Relaxed point defects in KRu2Sb2 (I4/mmm)

Each is one defect in a periodic cell, named by the atoms that it adds and removes. Nearby atoms may have rearranged, and its site needn't be the most stable one. Unless it was free, the lattice is the bulk crystal's, which may come from another functional.

One Ru vacancy (K10Ru19Sb20), relaxed in r2SCAN+rVV10:
49
Lattice="-8.7626 4.3813 0 -6.5719 -6.5719 -6.0817 4.3813 -4.3813 12.1634" pbc="T T T"
K -6.568 -6.57 -6.071
Sb -8.682 -4.386 -4.265
Ru -13.099 -2.232 -3.062
Ru -8.809 -2.151 -3.06
Ru -10.925 -4.387 -3.046
Ru -10.984 0.005 -3.048
Sb -6.57 -6.487 -1.856
Sb -6.576 -2.27 -1.856
Sb -10.955 -2.189 -1.663
Sb -2.171 -2.183 -1.684
K -4.4 -8.73 -0.006
K -8.752 -4.384 -0.002
K -4.404 -4.383 -0.008
K -8.741 -0.03 -0.013
K -4.385 -0.018 -0.013
Sb -6.573 -6.562 1.703
Sb -10.958 -2.189 1.722
Sb -6.582 -2.202 1.698
Sb -2.201 -2.221 1.683
Sb -6.549 2.158 1.668
Ru -10.958 -4.381 3.046
Ru -4.394 -2.193 3.046
Ru 0.009 -2.163 3.018
Ru -6.573 0 3.038
Ru -2.235 -0.039 3.035
Ru -8.763 -6.569 3.052
Ru -4.389 -6.568 3.059
Ru -6.581 -4.381 3.066
Ru -2.194 -4.378 3.056
Ru -8.766 -2.187 3.058
Sb -4.38 -8.758 4.406
Sb -8.775 -4.379 4.402
Sb -4.386 -4.374 4.393
Sb 0.001 -4.357 4.375
Sb -4.409 -0.003 4.408
K -6.578 -6.574 6.093
K -2.189 -6.569 6.089
K -6.601 -2.193 6.089
K -2.171 -2.155 6.062
Sb -4.402 -4.354 7.749
Sb 0.01 -4.348 7.757
Sb -4.381 0.003 7.789
Sb -8.844 -4.382 7.896
Ru 0.039 -6.532 9.107
Ru -2.197 -4.405 9.098
Ru 2.191 -4.37 9.126
Ru -4.383 -2.194 9.12
Ru 0.005 -2.185 9.127
Sb -2.19 -2.205 10.448
